Relaxed structures: C2221 Y3TaO7(110) on P63/mmc MoTe2(0001)

1 cell of Y3TaO7(110) on 4 of MoTe2(0001), with [1-10] along [1-100]; the film is strained by −4.4% and −4.5% in the plane and +4.0% along its normal. The learned potential PET-MAD placed the film on the substrate, for up to three pairs of terminations. DFT then relaxed up to 6 Å on each side of the interface, with the rest of the substrate held and the rest of the film rigid, and the same atoms of each slab alone.

The interface (16 Mo, 42 O, 6 Ta, 32 Te and 18 Y atoms), relaxed in r2SCAN+rVV10:
114
Lattice="0 6.1415 0 -7.0916 0 0 0 0 60.48" pbc="T T F"
Te -5.324 1.024 7.391
Te -1.778 1.024 7.391
Te -3.551 4.094 7.391
Te -0.005 4.094 7.391
Mo -3.553 2.048 9.18
Mo -0.007 2.048 9.18
Mo -5.326 5.119 9.18
Mo -1.78 5.119 9.18
Te -5.325 1.024 10.974
Te -1.779 1.024 10.974
Te -3.552 4.094 10.974
Te -0.006 4.094 10.974
Te -3.546 2.047 14.452
Te 0 2.047 14.452
Te -5.319 5.118 14.452
Te -1.773 5.118 14.452
Mo -5.319 1.024 16.247
Mo -1.773 1.024 16.247
Mo -3.546 4.094 16.247
Mo 0 4.094 16.247
Te -3.546 2.047 18.043
Te 0 2.047 18.043
Te -5.319 5.118 18.043
Te -1.773 5.118 18.043
Te -5.319 1.024 21.572
Te -1.773 1.024 21.572
Te -3.546 4.094 21.572
Te 0 4.094 21.572
Mo -3.546 2.047 23.367
Mo 0 2.047 23.367
Mo -5.319 5.118 23.367
Mo -1.773 5.118 23.367
Te -5.319 1.024 25.162
Te -1.773 1.024 25.162
Te -3.546 4.094 25.162
Te 0 4.094 25.162
Te -7.074 2.024 28.64
Te -3.517 2.043 28.666
Te -5.295 5.097 28.679
Te -1.752 5.093 28.651
Mo -5.306 1.031 30.446
Mo -1.738 0.992 30.446
Mo 0 4.052 30.449
Mo -3.501 4.089 30.475
Te -3.511 2.028 32.224
Te -5.326 5.114 32.201
Te -7.077 2.008 32.257
Te -1.721 5.107 32.262
O -3.457 6.026 34.809
O -5.275 3.017 34.913
O -1.757 3.081 35.097
Y -5.27 5.09 35.514
Y -3.505 1.87 35.691
Y -1.994 4.972 36.046
Y -7.048 2.252 36.058
O -1.589 0.82 36.669
O -5.344 0.894 36.691
O -6.886 4.357 36.898
O -3.922 4.383 37.08
O -0.153 2.254 38.391
O -3.191 2.264 38.464
O -1.761 4.659 38.467
Y -1.658 0.782 38.935
Y -5.226 1.232 38.878
Ta -7.069 4.104 38.95
Ta -3.535 4.081 38.963
O -6.746 5.92 39.294
O -5.296 3.461 39.448
O -3.676 5.956 39.497
O -0.302 3.855 40.867
O -3.328 3.9 40.969
O -1.696 1.049 41.213
O -5.335 1.082 41.151
Y -5.341 3.122 41.844
Y -3.526 6.046 41.868
Y -7.071 0.089 42.307
Y -1.803 3.001 42.327
O -1.803 5.047 43.019
O -5.25 5.077 42.958
O -6.864 2.233 43.205
O -3.835 2.23 43.292
O -0.138 0.192 44.678
O -1.756 2.667 44.738
O -3.166 0.254 44.985
Ta -3.546 2.073 45.221
Y -5.198 5.367 45.206
Ta -0.006 2.045 45.264
Y -1.656 4.894 45.278
O -6.704 3.865 45.522
O -5.301 1.456 45.734
O -3.675 3.925 45.803
O -0.302 1.845 47.18
O -3.328 1.89 47.282
O -5.335 5.213 47.464
O -1.686 5.168 47.53
Y -5.376 1.109 48.166
Y -3.52 4.029 48.153
Y -1.765 1.006 48.653
Y -7.052 4.256 48.673
O -5.175 3.031 49.377
O -1.878 3.07 49.432
O -3.825 0.047 49.513
O -6.874 0.242 49.501
O -0.047 4.25 50.889
O -1.782 0.702 50.968
Ta -3.607 0.066 51.371
Y -1.636 2.927 51.646
Y -5.245 3.296 51.591
O -3.185 4.423 51.746
Ta -0.087 6.092 51.744
O -5.314 5.62 52.085
O -6.813 1.827 52.202
O -3.735 1.781 52.186
O -0.93 5.32 53.104

The strained slab of C2221 Y3TaO7(110) alone (42 O, 6 Ta and 18 Y atoms), relaxed in r2SCAN+rVV10:
66
Lattice="0 6.1415 0 -7.0916 0 0 0 0 32" pbc="T T F"
O -3.448 5.963 6.832
O -5.292 2.978 6.94
O -1.739 3.054 7.146
Y -3.502 1.82 7.646
Y -5.236 5.03 7.582
Y -7.042 2.232 8.129
Y -1.999 4.931 8.119
O -1.603 0.796 8.722
O -5.309 0.867 8.737
O -6.879 4.333 8.957
O -3.918 4.328 9.142
O -0.135 2.227 10.449
O -1.756 4.638 10.528
O -3.161 2.246 10.6
Y -5.203 1.21 10.932
Y -1.642 0.754 10.998
Ta -7.068 4.078 11.018
Ta -3.529 4.058 11.042
O -6.723 5.891 11.345
O -5.292 3.439 11.513
O -3.663 5.934 11.568
O -0.297 3.836 12.935
O -3.323 3.88 13.037
O -5.33 1.063 13.219
O -1.69 1.029 13.281
Y -5.336 3.102 13.912
Y -3.52 6.027 13.935
Y -7.066 0.069 14.375
Y -1.798 2.982 14.395
O -5.244 5.058 15.025
O -1.798 5.027 15.086
O -6.858 2.214 15.273
O -3.83 2.21 15.36
O -0.132 0.172 16.746
O -1.75 2.648 16.806
O -3.161 0.234 17.052
Ta 0 2.026 17.332
Ta -3.54 2.054 17.289
Y -1.651 4.874 17.346
Y -5.192 5.347 17.273
O -6.698 3.845 17.59
O -5.296 1.436 17.802
O -3.669 3.906 17.871
O -0.297 1.825 19.248
O -3.323 1.87 19.35
O -5.33 5.194 19.532
O -1.68 5.148 19.598
Y -5.37 1.089 20.234
Y -3.515 4.01 20.221
Y -1.759 0.987 20.72
Y -7.046 4.236 20.74
O -5.17 3.011 21.445
O -1.872 3.05 21.499
O -3.819 0.027 21.581
O -6.868 0.223 21.569
O -1.777 0.682 23.036
O -0.042 4.23 22.957
Ta -3.601 0.046 23.439
Y -1.63 2.907 23.714
Y -5.239 3.276 23.658
O -3.179 4.404 23.814
Ta -0.081 6.073 23.812
O -5.308 5.601 24.153
O -6.807 1.807 24.27
O -3.73 1.762 24.254
O -0.924 5.301 25.172

The interface (16 Mo, 42 O, 6 Ta, 32 Te and 18 Y atoms), relaxed in r2SCAN+rVV10:
114
Lattice="0 6.1415 0 -7.0916 0 0 0 0 60.48" pbc="T T F"
Te -5.324 1.024 7.566
Te -1.778 1.024 7.566
Te -3.551 4.094 7.566
Te -0.005 4.094 7.566
Mo -3.553 2.048 9.356
Mo -0.007 2.048 9.356
Mo -5.326 5.119 9.356
Mo -1.78 5.119 9.356
Te -5.325 1.024 11.149
Te -1.779 1.024 11.149
Te -3.552 4.094 11.149
Te -0.006 4.094 11.149
Te -3.546 2.047 14.627
Te 0 2.047 14.627
Te -5.319 5.118 14.627
Te -1.773 5.118 14.627
Mo -5.319 1.024 16.423
Mo -1.773 1.024 16.423
Mo -3.546 4.094 16.423
Mo 0 4.094 16.423
Te -3.546 2.047 18.218
Te 0 2.047 18.218
Te -5.319 5.118 18.218
Te -1.773 5.118 18.218
Te -5.319 1.024 21.747
Te -1.773 1.024 21.747
Te -3.546 4.094 21.747
Te 0 4.094 21.747
Mo -3.546 2.047 23.542
Mo 0 2.047 23.542
Mo -5.319 5.118 23.542
Mo -1.773 5.118 23.542
Te -5.319 1.024 25.338
Te -1.773 1.024 25.338
Te -3.546 4.094 25.338
Te 0 4.094 25.338
Te -7.079 2.083 28.844
Te -3.526 2.068 28.829
Te -5.288 5.154 28.829
Te -1.747 5.163 28.819
Mo -5.299 1.059 30.631
Mo -1.764 1.051 30.638
Mo -7.074 4.15 30.619
Mo -3.501 4.116 30.61
Te -7.081 2.109 32.407
Te -3.537 2.077 32.427
Te -5.266 5.136 32.379
Te -1.753 5.153 32.425
O -6.706 0.045 34.794
O -5.398 3.502 35.539
O -2.315 3.512 35.521
O -3.912 5.791 35.64
O -1.82 0.902 36.044
Y -0.214 2.332 36.023
Y -3.825 1.999 36.082
Ta -5.76 5.343 36.095
Ta -2.182 5.227 36.327
O -0.385 4.558 36.779
O -5.686 1.086 36.868
O -5.469 5.071 38.19
O -2.433 5.244 38.188
O -0.474 2.216 38.279
O -3.755 2.293 38.337
Y -5.649 1.095 39.067
Y -0.369 4.278 39.06
Y -2.117 1.266 39.538
Y -3.96 4.191 39.544
O -3.959 0.097 40.247
O -0.277 0.114 40.179
O -1.911 3.403 40.422
O -5.974 3.4 40.509
O -2.276 1.361 41.895
O -3.894 3.837 41.955
O -5.305 1.424 42.202
Y -0.245 0.395 42.423
Ta -5.684 3.243 42.438
Ta -2.144 3.215 42.481
Y -3.795 6.064 42.495
O -1.751 5.035 42.739
O -0.348 2.626 42.951
O -5.813 5.095 43.02
O -2.441 3.015 44.397
O -5.467 3.06 44.499
O -3.835 0.209 44.743
O -0.382 0.242 44.681
Y -0.388 2.282 45.374
Y -5.664 5.206 45.397
Y -2.118 5.39 45.837
Y -3.942 2.161 45.857
O -3.942 4.207 46.548
O -0.297 4.237 46.487
O -1.911 1.393 46.734
O -5.974 1.389 46.822
O -3.891 1.83 48.241
O -2.272 5.476 48.194
O -5.333 5.502 48.433
Ta -5.664 1.176 48.749
Ta -2.131 1.207 48.735
Y -3.808 4.053 48.84
Y -0.25 4.5 48.772
O -0.355 0.619 49.234
O -1.776 3.02 49.179
O -5.834 3.025 49.308
O -2.514 0.922 50.623
O -5.477 0.918 50.809
O -3.918 4.384 51.038
O -0.201 4.452 51.049
Y -0.59 0.32 51.647
Y -5.644 3.023 51.638
Y -2.103 3.432 52.124
Y -3.83 0.227 52.184
O -0.34 2.197 52.628
O -3.89 2.273 52.831
O -2.045 5.431 52.933

The strained slab of C2221 Y3TaO7(110) alone (42 O, 6 Ta and 18 Y atoms), relaxed in r2SCAN+rVV10:
66
Lattice="0 6.1415 0 -7.0916 0 0 0 0 32" pbc="T T F"
O -6.615 0.057 6.878
O -5.398 3.485 7.709
O -2.317 3.515 7.724
O -3.899 5.81 7.836
O -1.79 0.88 8.192
Y -0.21 2.347 8.239
Ta -5.762 5.353 8.204
Y -3.826 2 8.313
Ta -2.191 5.227 8.542
O -0.372 4.592 8.944
O -5.704 1.07 9.051
O -5.454 5.059 10.388
O -2.416 5.25 10.403
O -0.476 2.225 10.466
O -3.749 2.281 10.53
Y -5.641 1.069 11.252
Y -0.348 4.282 11.253
Y -3.959 4.191 11.745
Y -2.107 1.268 11.753
O -3.951 0.098 12.448
O -0.268 0.117 12.375
O -1.9 3.402 12.624
O -5.963 3.399 12.711
O -2.266 1.361 14.097
O -3.883 3.837 14.157
O -5.294 1.423 14.403
Y -0.234 0.395 14.624
Ta -5.673 3.243 14.64
Ta -2.133 3.215 14.682
Y -3.784 6.063 14.697
O -1.74 5.034 14.941
O -0.337 2.625 15.153
O -5.803 5.095 15.222
O -2.43 3.014 16.599
O -5.456 3.059 16.701
O -3.824 0.208 16.945
O -0.371 0.241 16.883
Y -0.377 2.281 17.576
Y -5.653 5.205 17.599
Y -2.107 5.389 18.039
Y -3.931 2.16 18.058
O -0.286 4.236 18.689
O -3.931 4.206 18.75
O -1.9 1.392 18.936
O -5.963 1.389 19.024
O -3.881 1.829 20.443
O -2.261 5.475 20.396
O -5.322 5.501 20.635
Ta -2.12 1.206 20.937
Ta -5.653 1.175 20.951
Y -3.797 4.052 21.042
Y -0.239 4.499 20.974
O -0.345 0.619 21.436
O -1.765 3.019 21.381
O -5.823 3.024 21.51
O -2.503 0.921 22.824
O -5.466 0.918 23.011
O -3.907 4.384 23.24
O -0.19 4.452 23.251
Y -0.579 0.319 23.848
Y -5.633 3.023 23.84
Y -2.092 3.432 24.326
Y -3.82 0.227 24.386
O -0.329 2.196 24.83
O -3.879 2.273 25.033
O -2.034 5.43 25.135
